Relaxed structures from a DFT study of the etch step (*Ge)2SiF2 + HF(g) + H2O(g) → (*Ge)SiF3 + *GeH + H2O(g) (HF breaking the Si-Ge back bond, with H2O as the proton's relay; once the site has reacted with 1 HF) on Si0.5Ge0.5(100)-(2×1), with one H on each dimer atom

They can include metastable forms and reference structures, such as a clean host or a free molecule. Learned potentials proposed many of the starting structures, and made any amorphous part.

A slab (F3Ge28H27OSi28), relaxed in r2SCAN+rVV10 with the first 32 atoms held:
87
Lattice="11.0667 0 0 0 11.0667 0 0 0 25" pbc="T T F"
H 3.598 0.842 6.015
H 9.121 0.841 6.005
H 4.704 1.916 6.021
H 10.257 1.954 6.036
H 0.807 3.582 6.037
H 6.372 3.599 6.016
H 1.93 4.685 6.029
H 7.483 4.721 6.046
H 9.133 6.326 6.044
H 3.584 6.371 6
H 4.724 7.489 6.036
H 10.237 7.505 6.044
H 0.831 9.102 6.049
H 6.342 9.119 6.042
H 1.928 10.234 6.016
H 7.467 10.225 6.018
Ge 2.767 0 6.959
Ge 8.3 0 6.959
Si 0 2.767 6.959
Ge 5.533 2.767 6.959
Ge 2.767 5.533 6.959
Si 8.3 5.533 6.959
Si 0 8.3 6.959
Si 5.533 8.3 6.959
Si 1.383 1.383 8.343
Ge 6.917 1.383 8.343
Si 4.15 4.15 8.343
Ge 9.683 4.15 8.343
Si 1.383 6.917 8.343
Si 6.917 6.917 8.343
Ge 4.15 9.683 8.343
Ge 9.683 9.683 8.343
Si 2.726 2.802 9.672
Si 0.053 5.507 9.702
Ge 5.55 5.527 9.717
Ge 2.73 8.288 9.742
Si 8.257 8.31 9.689
Si 5.553 11.047 9.715
Ge 0.004 0.028 9.762
Ge 8.325 2.762 9.79
Ge 4.118 1.381 10.984
Ge 9.665 6.897 10.979
Si 1.363 4.113 11.131
Si 6.948 4.189 11.102
Si 1.363 9.674 11.105
Si 9.714 1.398 11.189
Ge 4.164 6.923 11.167
Ge 6.922 9.685 11.175
Ge 5.543 2.769 12.368
Si 8.305 5.595 12.41
Ge 10.991 8.286 12.435
Si 2.765 11.05 12.356
Ge 8.369 0.034 12.631
Si 0.027 2.725 12.56
Ge 2.762 5.482 12.556
Si 5.52 8.301 12.585
Si 1.459 1.269 13.835
Ge 9.613 4.18 13.84
Si 6.951 6.895 13.846
Si 4.108 9.774 13.808
Ge 6.844 1.454 13.949
Ge 4.221 4.079 13.927
Ge 1.359 6.964 13.897
Si 9.76 9.652 13.956
Si 5.006 0.454 15.098
Ge 3.272 2.171 15.129
Si 6.031 5.12 15.094
Ge 2.323 8.849 15.097
Si 0.561 10.538 15.084
Ge 7.725 3.366 15.182
Si 0.023 5.479 15.161
Ge 8.128 8.464 15.229
H 7.063 9.517 15.572
F 0.975 4.407 15.925
F 9.048 0.741 16.266
F 10.351 6.184 16.389
H 5.323 0.049 16.497
H 5.67 5.524 16.485
H 8.617 7.882 16.547
H 2.724 8.495 16.537
H 0.351 10.856 16.521
H 2.867 2.49 16.58
H 8.105 3.125 16.645
H 9.675 1.345 16.678
H 0.109 2.979 16.867
O 10.741 2.283 17.381
H 0.395 1.748 17.727

A slab (F3Ge28H27OSi28), relaxed in r2SCAN+rVV10 with the first 32 atoms held:
87
Lattice="11.0667 0 0 0 11.0667 0 0 0 25" pbc="T T F"
H 3.598 0.842 6.015
H 9.121 0.841 6.005
H 4.704 1.916 6.021
H 10.257 1.954 6.036
H 0.807 3.582 6.037
H 6.372 3.599 6.016
H 1.93 4.685 6.029
H 7.483 4.721 6.046
H 9.133 6.326 6.044
H 3.584 6.371 6
H 4.724 7.489 6.036
H 10.237 7.505 6.044
H 0.831 9.102 6.049
H 6.342 9.119 6.042
H 1.928 10.234 6.016
H 7.467 10.225 6.018
Ge 2.767 0 6.959
Ge 8.3 0 6.959
Si 0 2.767 6.959
Ge 5.533 2.767 6.959
Ge 2.767 5.533 6.959
Si 8.3 5.533 6.959
Si 0 8.3 6.959
Si 5.533 8.3 6.959
Si 1.383 1.383 8.343
Ge 6.917 1.383 8.343
Si 4.15 4.15 8.343
Ge 9.683 4.15 8.343
Si 1.383 6.917 8.343
Si 6.917 6.917 8.343
Ge 4.15 9.683 8.343
Ge 9.683 9.683 8.343
Si 2.727 2.809 9.674
Si 0.056 5.511 9.703
Ge 5.55 5.526 9.722
Ge 2.734 8.285 9.745
Si 8.254 8.305 9.689
Si 5.547 11.046 9.713
Ge 0.006 0.024 9.757
Ge 8.324 2.763 9.785
Ge 4.118 1.383 10.983
Ge 9.665 6.898 10.979
Si 1.383 4.139 11.137
Si 6.951 4.186 11.104
Si 1.365 9.673 11.102
Si 9.72 1.402 11.175
Ge 4.157 6.914 11.181
Ge 6.894 9.661 11.169
Ge 5.53 2.781 12.37
Si 8.317 5.586 12.412
Ge 11.008 8.273 12.432
Si 2.759 11.056 12.353
Si 0.042 2.743 12.526
Ge 8.346 0.022 12.576
Ge 2.766 5.506 12.614
Si 5.499 8.284 12.617
Si 1.465 1.31 13.805
Ge 9.658 4.185 13.822
Si 4.066 9.772 13.831
Ge 6.839 1.426 13.906
Si 6.951 6.86 13.861
Si 9.748 9.669 13.893
Ge 4.238 4.079 13.971
Ge 1.342 6.992 13.964
Si 4.994 0.46 15.081
Ge 7.808 3.288 15.138
Si 6.107 5.038 15.121
Ge 2.223 8.94 15.136
Si 0.477 10.647 15.052
Ge 3.262 2.179 15.151
Si 0.081 5.415 15.204
Ge 8.184 8.426 15.197
H 7.131 9.457 15.657
F 1.08 4.329 15.819
F 3.358 6.175 16.35
H 0.131 11.058 16.445
H 5.336 0.036 16.477
H 5.861 5.379 16.55
F 10.407 6.034 16.475
H 8.74 7.817 16.484
H 2.866 2.467 16.6
H 8.223 2.943 16.576
H 2.567 8.692 16.608
H 3.969 6.82 16.71
H 4.998 8.777 16.87
H 5.943 7.618 17.216
O 5.024 7.9 17.272

A slab (F3Ge28H27OSi28), relaxed in r2SCAN+rVV10 with the first 32 atoms held:
87
Lattice="11.0667 0 0 0 11.0667 0 0 0 25" pbc="T T F"
H 3.598 0.842 6.015
H 9.121 0.841 6.005
H 4.704 1.916 6.021
H 10.257 1.954 6.036
H 0.807 3.582 6.037
H 6.372 3.599 6.016
H 1.93 4.685 6.029
H 7.483 4.721 6.046
H 9.133 6.326 6.044
H 3.584 6.371 6
H 4.724 7.489 6.036
H 10.237 7.505 6.044
H 0.831 9.102 6.049
H 6.342 9.119 6.042
H 1.928 10.234 6.016
H 7.467 10.225 6.018
Ge 2.767 0 6.959
Ge 8.3 0 6.959
Si 0 2.767 6.959
Ge 5.533 2.767 6.959
Ge 2.767 5.533 6.959
Si 8.3 5.533 6.959
Si 0 8.3 6.959
Si 5.533 8.3 6.959
Si 1.383 1.383 8.343
Ge 6.917 1.383 8.343
Si 4.15 4.15 8.343
Ge 9.683 4.15 8.343
Si 1.383 6.917 8.343
Si 6.917 6.917 8.343
Ge 4.15 9.683 8.343
Ge 9.683 9.683 8.343
Si 2.72 2.805 9.672
Si 0.052 5.508 9.705
Ge 5.56 5.525 9.718
Ge 2.732 8.289 9.741
Si 8.256 8.301 9.691
Si 5.549 11.044 9.714
Ge 0.003 0.035 9.76
Ge 8.328 2.763 9.789
Ge 4.11 1.38 10.977
Ge 9.658 6.887 10.989
Si 1.365 4.12 11.137
Si 6.965 4.193 11.108
Si 1.362 9.681 11.097
Si 9.721 1.411 11.193
Ge 4.17 6.921 11.16
Ge 6.907 9.667 11.171
Ge 5.535 2.776 12.342
Si 8.328 5.576 12.449
Ge 10.998 8.285 12.419
Si 2.761 11.05 12.359
Ge 8.359 0.025 12.594
Si 0.024 2.75 12.579
Ge 2.771 5.497 12.552
Si 5.51 8.284 12.603
Si 1.454 1.283 13.829
Si 4.086 9.766 13.822
Ge 6.832 1.443 13.893
Ge 4.234 4.084 13.917
Ge 9.642 4.187 13.926
Si 6.945 6.867 13.866
Ge 1.353 6.967 13.881
Si 9.737 9.642 13.923
Si 5.013 0.45 15.075
Ge 3.288 2.173 15.104
Si 6.051 5.073 15.123
Ge 2.283 8.858 15.112
Si 0.516 10.564 15.06
Ge 7.738 3.295 15.188
Si 0.065 5.521 15.233
Ge 8.114 8.461 15.223
H 7.048 9.529 15.529
F 1.099 4.544 15.98
F 10.458 6.431 16.348
H 5.346 0.07 16.477
H 5.675 5.466 16.512
H 0.175 10.937 16.472
H 2.941 2.506 16.567
H 8.056 2.873 16.619
H 8.594 7.927 16.563
H 2.672 8.505 16.554
H 1.263 2.62 17.36
H 0.284 1.457 17.536
F 9.865 4.133 17.601
H 10.492 3.419 17.751
O 0.516 2.321 17.897

A slab (F3Ge28H27OSi28), relaxed in r2SCAN+rVV10 with the first 32 atoms held:
87
Lattice="11.0667 0 0 0 11.0667 0 0 0 25" pbc="T T F"
H 3.598 0.842 6.015
H 9.121 0.841 6.005
H 4.704 1.916 6.021
H 10.257 1.954 6.036
H 0.807 3.582 6.037
H 6.372 3.599 6.016
H 1.93 4.685 6.029
H 7.483 4.721 6.046
H 9.133 6.326 6.044
H 3.584 6.371 6
H 4.724 7.489 6.036
H 10.237 7.505 6.044
H 0.831 9.102 6.049
H 6.342 9.119 6.042
H 1.928 10.234 6.016
H 7.467 10.225 6.018
Ge 2.767 0 6.959
Ge 8.3 0 6.959
Si 0 2.767 6.959
Ge 5.533 2.767 6.959
Ge 2.767 5.533 6.959
Si 8.3 5.533 6.959
Si 0 8.3 6.959
Si 5.533 8.3 6.959
Si 1.383 1.383 8.343
Ge 6.917 1.383 8.343
Si 4.15 4.15 8.343
Ge 9.683 4.15 8.343
Si 1.383 6.917 8.343
Si 6.917 6.917 8.343
Ge 4.15 9.683 8.343
Ge 9.683 9.683 8.343
Si 2.726 2.802 9.672
Si 0.053 5.507 9.702
Ge 5.55 5.527 9.716
Ge 2.73 8.288 9.742
Si 8.257 8.309 9.689
Si 5.553 11.047 9.715
Ge 0.004 0.028 9.762
Ge 8.325 2.762 9.79
Ge 4.119 1.382 10.984
Ge 9.665 6.897 10.979
Si 1.363 4.112 11.131
Si 6.948 4.189 11.102
Si 1.363 9.675 11.105
Si 9.715 1.399 11.189
Ge 4.164 6.923 11.167
Ge 6.923 9.685 11.175
Ge 5.544 2.769 12.369
Si 8.305 5.596 12.41
Ge 10.992 8.286 12.434
Si 2.765 11.05 12.357
Ge 8.37 0.035 12.631
Si 0.028 2.725 12.56
Ge 2.763 5.482 12.555
Si 5.521 8.301 12.585
Si 1.459 1.269 13.835
Ge 9.614 4.18 13.838
Si 6.952 6.895 13.847
Si 4.11 9.775 13.808
Ge 6.844 1.454 13.95
Ge 4.222 4.079 13.928
Ge 1.362 6.965 13.895
Si 9.76 9.651 13.956
Si 5.007 0.454 15.1
Ge 3.272 2.172 15.13
Si 6.031 5.121 15.095
Ge 2.326 8.848 15.097
Si 0.563 10.536 15.081
Ge 7.727 3.366 15.182
Si 0.018 5.486 15.158
Ge 8.122 8.471 15.229
H 7.053 9.528 15.551
F 0.961 4.421 15.943
F 9.04 0.736 16.263
F 10.333 6.205 16.37
H 5.32 0.05 16.5
H 5.673 5.522 16.487
H 2.723 8.496 16.538
H 0.352 10.848 16.52
H 2.866 2.491 16.581
H 8.108 3.124 16.644
H 8.599 7.903 16.558
H 9.668 1.338 16.676
H 0.068 3.001 16.882
O 10.754 2.256 17.368
H 0.444 1.708 17.601
